Relaxed surfaces of TiSnCs2Mo2As2O16 (P-1)

Miller indices refer to the conventional cell with roughly a = 10.6 Å, b = 5.3 Å, c = 8.9 Å, alpha = 90.4°, beta = 89.7°, gamma = 120.3°. A slab's termination, or an adsorbate's site, needn't be the most stable one. Unless it was free, the lattice is the bulk crystal's, which may come from another functional.

A (001) slab (8 As, 8 Cs, 8 Mo, 64 O, 4 Sn and 4 Ti atoms), relaxed in r2SCAN:
96
Lattice="10.5723 0 0 5.2349 9.115 0 0 0 34.1609" pbc="T T F"
Cs 15.607 9.111 8.464
Cs 2.839 4.702 8.691
O 10.567 2.986 9.092
O 7.638 7.522 9.06
O 5.288 3.294 9.345
O 13.385 7.617 9.357
Mo 10.475 3.057 10.809
Mo 7.778 7.582 10.763
As 5.261 3.139 10.971
As 13.179 7.647 10.995
O 9.459 7.935 11.223
O 9.342 4.323 11.313
O 6.659 8.866 11.295
O 9.912 1.469 11.392
O 12.136 3.396 11.35
O 4.654 1.636 11.48
O 7.202 6.037 11.457
O 12.585 6.134 11.495
O 12.203 8.935 11.511
O 4.272 4.399 11.604
O 6.797 3.347 11.721
O 14.717 7.901 11.72
Sn 5.24 0.036 12.569
Ti 10.568 0.044 12.64
Ti 7.873 4.614 12.598
Sn 13.162 4.594 12.718
O 1.06 1.303 13.531
O 8.955 5.845 13.543
O 3.565 0.242 13.707
O 11.076 7.599 13.744
O 8.524 3.173 13.801
O 11.473 4.824 13.803
O 5.885 7.746 13.812
O 9.099 0.333 13.911
O 6.273 1.246 13.925
O 3.172 3.036 13.881
O 6.424 4.886 13.943
O 3.614 5.836 14.027
As 2.587 1.498 14.32
As 10.469 6.115 14.31
Mo 7.946 1.6 14.405
Mo 5.313 6.172 14.447
O 2.444 1.385 15.949
O 10.335 6.11 15.946
O 7.955 1.655 16.118
O 5.364 6.241 16.154
Cs 5.236 0.049 17.071
Cs 10.492 0.076 17.105
Cs 7.888 4.61 17.056
Cs 13.143 4.637 17.09
O 10.424 3.032 18.043
O 7.678 7.56 18.007
O 5.364 3.302 18.212
O 13.279 7.691 18.215
Mo 7.729 7.63 19.714
Mo 10.434 3.087 19.756
As 5.22 3.189 19.841
As 13.145 7.687 19.851
O 9.428 7.966 20.134
O 12.106 3.441 20.235
O 6.618 8.916 20.218
O 4.636 1.651 20.279
O 9.281 4.354 20.25
O 7.157 6.056 20.349
O 9.855 1.514 20.36
O 12.539 6.203 20.417
O 12.141 8.977 20.358
O 4.242 4.444 20.454
O 6.747 3.384 20.63
O 14.66 7.957 20.618
Sn 5.217 0.093 21.443
Ti 7.811 4.642 21.521
Ti 10.507 0.073 21.563
Sn 13.139 4.65 21.592
O 1.01 1.339 22.44
O 8.897 5.901 22.441
O 3.535 0.288 22.557
O 3.153 3.051 22.681
O 11.411 4.867 22.65
O 11.029 7.668 22.666
O 5.84 7.765 22.704
O 9.037 0.363 22.848
O 6.243 1.291 22.811
O 8.468 3.218 22.769
O 6.383 4.936 22.866
O 3.583 5.867 22.938
As 2.546 1.548 23.19
As 10.436 6.155 23.166
Mo 7.904 1.629 23.352
Mo 5.264 6.219 23.398
O 2.519 1.393 24.816
O 10.23 6.185 24.803
O 7.813 1.701 25.069
O 5.404 6.28 25.101
Cs 10.203 9.1 25.47
Cs 8.007 4.691 25.697

A (001) slab (4 As, 4 Cs, 4 Mo, 32 O, 2 Sn and 2 Ti atoms), relaxed in r2SCAN with the first 23 atoms held:
48
Lattice="5.2814 0 0 0.0608 9.1233 0 0 0 33.2261" pbc="T T F"
Sn 2.618 4.556 12.635
Ti 5.289 9.117 12.635
O 4.694 1.551 13.558
O 1.575 3.202 13.732
O 4.255 4.269 13.809
O 1.58 8.968 13.809
O 4.321 7.997 13.948
O 2.08 6.051 13.976
As 5.263 2.994 14.313
Mo 2.641 7.675 14.436
O 5.257 2.858 15.948
O 2.593 7.731 16.146
Cs 2.591 4.553 17.08
Cs 5.262 9.114 17.08
O 2.59 1.374 18.015
O 5.206 6.247 18.213
Mo 2.541 1.43 19.725
As 5.201 6.111 19.848
O 0.861 1.108 20.213
O 3.102 3.054 20.185
O 3.602 0.138 20.352
O 0.927 4.836 20.352
O 3.607 5.903 20.429
Cs 5.324 8.98 8.72
Cs 2.606 4.721 8.767
O 2.627 1.387 9.018
O 5.233 6.133 9.246
Mo 2.623 1.46 10.79
As 5.258 6.099 10.929
O 3.164 3.116 11.228
O 0.956 1.11 11.291
O 3.7 0.156 11.354
O 1.012 4.825 11.356
O 3.645 5.879 11.423
O 0.581 7.559 11.515
O 0.506 7.558 20.54
Sn 2.562 4.566 21.553
Ti 5.246 9.048 21.6
O 4.585 1.549 22.402
O 1.52 3.129 22.533
O 4.246 4.267 22.654
O 1.522 8.958 22.677
O 4.259 7.965 22.803
O 2.02 6.038 22.868
As 5.214 2.959 23.123
Mo 2.577 7.662 23.377
O 5.251 2.815 24.775
O 2.525 7.743 25.046

A (2-12) slab (8 As, 8 Cs, 8 Mo, 64 O, 4 Sn and 4 Ti atoms), relaxed in r2SCAN with the first 40 atoms held:
96
Lattice="10.5113 0 0 5.2866 12.7354 0 0 0 28.8358" pbc="T T F"
O 11.6 8.319 12.051
O 6.293 8.588 12.373
Mo 10.469 7.072 12.625
As 5.323 7.194 12.678
Cs 5.266 3.086 12.818
Cs 10.522 3.086 12.818
Ti 7.91 9.453 12.818
Sn 13.165 9.453 12.818
O 6.999 11.197 12.757
O 12.103 11.188 12.765
O 3.716 7.718 12.87
O 8.821 7.709 12.878
As 10.496 11.713 12.958
Mo 5.35 11.834 13.011
O 9.527 10.319 13.262
O 14.73 10.587 13.585
O 11.024 6.254 14.103
O 5.934 6.535 14.132
O 5.095 0.067 14.179
O 0.136 0.282 14.246
O 2.508 2.607 14.59
O 8.061 2.822 14.657
O 12.508 9.09 14.704
O 7.418 9.37 14.733
O 3.712 5.037 15.251
O 8.916 5.305 15.573
Mo 2.581 3.79 15.825
As 7.946 3.912 15.878
Sn 5.277 6.171 16.018
Ti 10.533 6.171 16.018
O 4.215 7.906 15.965
O 9.622 7.915 15.957
Cs 7.92 12.539 16.018
Cs 13.176 12.539 16.018
O 6.339 4.436 16.07
O 11.444 4.427 16.078
As 13.119 8.431 16.158
Mo 7.973 8.552 16.211
O 12.15 7.037 16.462
O 6.842 7.305 16.785
O 7.795 3.458 7.988
O 7.844 8.858 8.243
O 13.28 9.048 8.471
O 9.113 11.389 8.673
O 6.734 0.876 8.839
O 2.242 3.366 8.918
O 9.632 1.485 9.049
Mo 7.946 2.195 9.128
O 14.236 11.667 9.056
Mo 7.877 10.216 9.266
O 6.255 10.943 9.293
O 4.197 1.501 9.385
Cs 2.799 6.22 9.545
As 13.26 10.321 9.482
O 1.59 0.715 9.644
Cs 7.719 6.053 9.569
Sn 10.5 12.545 9.603
Ti 15.756 12.645 9.632
O 11.667 10.921 9.726
As 2.648 2.121 9.899
O 7.732 2.91 10.685
O 8.31 9.633 10.903
O 13.914 9.892 11.014
O 10.374 5.895 11.378
O 2.63 2.411 11.528
O 5.436 6.103 11.452
O 9.956 12.432 11.513
O 15.355 12.669 11.484
O 10.526 0.478 17.308
O 8.486 3.192 17.323
O 3.087 2.955 17.351
O 13.007 9.521 17.384
O 8.068 9.729 17.457
O 4.528 5.733 17.822
O 10.133 5.992 17.933
O 10.71 12.714 18.15
As 10.508 0.768 18.936
O 6.775 4.703 19.11
O 1.054 2.174 19.191
Ti 2.687 2.98 19.204
Sn 7.942 3.079 19.233
Cs 5.132 9.405 19.291
Cs 10.723 9.571 19.266
As 5.182 5.304 19.354
O 8.959 1.388 19.45
O 12.187 4.681 19.543
Mo 10.565 5.408 19.57
Mo 5.21 0.694 19.708
O 3.523 1.404 19.787
O 4.207 3.957 19.78
O 5.689 12.258 19.918
O 6.422 2.013 19.997
O 9.329 4.235 20.163
O 5.162 6.576 20.364
O 10.598 6.766 20.592
O 10.647 12.166 20.848
